Relaxed structures: Fm-3m CaS(100) on I4/m Ba2CaWO6(001)

2 cells of CaS(100) on 1 of Ba2CaWO6(001), with [010] along [100]; the film is strained by +4.2% and +4.2% in the plane and −1.4% along its normal. The learned potential PET-MAD placed the film on the substrate, for up to three pairs of terminations. DFT then relaxed up to 6 Å on each side of the interface, with the rest of the substrate held and the rest of the film rigid, and the same atoms of each slab alone.

The interface (10 Ba, 19 Ca, 30 O, 14 S and 5 W atoms), relaxed in r2SCAN+rVV10:
78
Lattice="5.9248 0 0 0 5.9248 0 0 0 51.84" pbc="T T F"
Ca 2.965 2.96 6.686
O 1.341 1.306 6.856
O 4.62 1.337 6.866
O 1.31 4.583 6.872
O 4.59 4.616 6.873
W 0.003 0 7.075
Ba 0.004 2.962 8.849
O 0.006 0.006 8.88
Ba 2.967 0 8.851
O 2.962 2.955 9.038
O 4.269 1.552 11.003
O 1.556 1.654 11.001
W 2.962 2.96 10.974
O 4.37 4.267 10.994
O 1.655 4.366 10.997
Ca 0 5.922 11.081
O 2.962 2.962 12.923
Ba 2.962 0 13.097
Ba 0 2.962 13.097
O 0 0 13.271
W 0 0 15.192
O 1.396 1.32 15.192
O 4.605 1.396 15.192
Ca 2.962 2.962 15.192
O 1.32 4.529 15.192
O 4.529 4.605 15.192
O 0 0 17.114
Ba 2.962 0 17.288
Ba 0 2.962 17.288
O 2.962 2.962 17.462
Ca 0 0 19.383
O 1.566 1.643 19.383
O 4.282 1.566 19.383
W 2.962 2.962 19.383
O 4.359 4.282 19.383
O 1.643 4.359 19.383
O 2.964 2.965 21.303
Ba 2.963 0.001 21.444
Ba 0.001 2.964 21.444
O 5.914 5.908 21.643
O 1.361 1.354 23.516
O 4.579 1.368 23.532
O 1.357 4.57 23.54
W 0.001 0.001 23.566
Ca 2.966 2.968 23.643
O 4.564 4.577 23.554
Ba 2.959 0.041 25.431
Ba 0.025 2.957 25.43
O 0.007 0.012 25.517
O 2.91 2.879 25.923
Ca 2.945 2.934 28.183
S 5.904 2.941 28.406
S 2.949 5.891 28.406
Ca 5.913 5.906 28.367
S 2.945 2.935 31.145
S 5.91 5.901 31.14
Ca 5.908 2.938 31.176
Ca 2.947 5.898 31.176
Ca 2.947 2.937 33.958
S 5.909 2.937 33.958
S 2.947 5.899 33.958
Ca 5.909 5.899 33.958
S 2.947 2.937 36.759
Ca 5.909 2.937 36.759
Ca 2.947 5.899 36.759
S 5.909 5.899 36.759
Ca 2.947 2.937 39.561
S 5.909 2.937 39.561
S 2.947 5.899 39.561
Ca 5.909 5.899 39.561
S 2.946 2.937 42.351
Ca 5.912 2.937 42.382
Ca 2.95 5.899 42.382
S 5.908 5.9 42.351
Ca 2.95 2.935 45.092
Ca 5.912 5.897 45.092
S 5.911 2.937 45.181
S 2.948 5.9 45.181

The strained slab of Fm-3m CaS(100) alone (14 Ca and 14 S atoms), relaxed in r2SCAN+rVV10:
28
Lattice="5.9248 0 0 0 5.9248 0 0 0 30.24" pbc="T T F"
S 5.911 2.944 6.698
S 2.949 5.907 6.698
Ca 2.95 2.942 6.788
Ca 5.913 5.904 6.788
S 2.948 2.945 9.528
Ca 5.912 2.943 9.498
Ca 2.949 5.906 9.498
S 5.91 5.907 9.528
Ca 2.948 2.944 12.319
S 5.91 2.944 12.319
S 2.948 5.907 12.319
Ca 5.91 5.907 12.319
S 2.948 2.944 15.12
Ca 5.91 2.944 15.12
Ca 2.948 5.907 15.12
S 5.91 5.907 15.12
Ca 2.948 2.944 17.922
S 5.91 2.944 17.922
S 2.948 5.907 17.922
Ca 5.91 5.907 17.922
S 2.947 2.945 20.712
Ca 5.914 2.945 20.743
Ca 2.951 5.907 20.743
S 5.91 5.907 20.712
Ca 2.951 2.942 23.452
S 5.912 2.945 23.542
S 2.95 5.907 23.542
Ca 5.913 5.905 23.452

The interface (10 Ba, 19 Ca, 30 O, 14 S and 5 W atoms), relaxed in r2SCAN+rVV10:
78
Lattice="5.9248 0 0 0 5.9248 0 0 0 51.84" pbc="T T F"
O 0.256 5.586 6.78
O 2.94 3.073 7.131
Ba 5.882 3.109 7.07
Ba 2.755 5.876 7.081
Ca 5.881 0.01 9.007
O 4.087 1.411 8.984
O 1.399 1.8 8.999
W 2.94 2.955 9.046
O 4.487 4.112 9.111
O 1.785 4.493 9.166
O 2.957 2.867 10.976
Ba 2.966 0.006 11.2
Ba 0.012 2.97 11.193
O 5.916 0.013 11.337
W 0 0 13.257
O 1.396 1.32 13.257
O 4.605 1.396 13.257
Ca 2.962 2.962 13.257
O 1.32 4.529 13.257
O 4.529 4.605 13.257
O 0 0 15.178
Ba 2.962 0 15.352
Ba 0 2.962 15.352
O 2.962 2.962 15.526
Ca 0 0 17.448
O 1.566 1.643 17.448
O 4.282 1.566 17.448
W 2.962 2.962 17.448
O 4.359 4.282 17.448
O 1.643 4.359 17.448
O 2.962 2.962 19.369
Ba 2.962 0 19.543
Ba 0 2.962 19.543
O 0 0 19.717
W 5.924 0.001 21.637
O 1.453 1.258 21.634
O 4.665 1.454 21.63
Ca 2.961 2.963 21.632
O 1.258 4.472 21.637
O 4.471 4.666 21.633
O 5.919 0.004 23.566
Ba 2.963 0.002 23.727
Ba 0 2.965 23.726
O 2.966 2.955 23.912
Ca 5.922 0.001 25.845
W 2.96 2.962 25.806
O 3.928 1.306 25.877
O 1.307 1.992 25.869
O 4.613 3.932 25.869
O 1.986 4.612 25.861
Ca 2.964 0.009 28.028
Ca 5.923 2.966 28.024
S 2.959 2.97 28.316
S 0.001 0.004 28.427
S 2.962 0.007 30.993
S 5.924 2.968 30.993
Ca 0.001 0.006 31.098
Ca 2.962 2.969 31.075
S -0.001 0.007 33.839
Ca 2.962 0.007 33.839
Ca -0.001 2.969 33.839
S 2.962 2.969 33.839
Ca -0.001 0.007 36.641
S 2.962 0.007 36.641
S -0.001 2.969 36.641
Ca 2.962 2.969 36.641
S -0.001 0.007 39.442
Ca 2.962 0.007 39.442
Ca -0.001 2.969 39.442
S 2.962 2.969 39.442
S 2.961 0.007 42.233
S 5.924 2.97 42.233
Ca 0.003 0.007 42.263
Ca 2.965 2.969 42.263
Ca 2.965 0.005 44.973
Ca 0.003 2.967 44.973
S 0.001 0.007 45.062
S 2.963 2.97 45.062
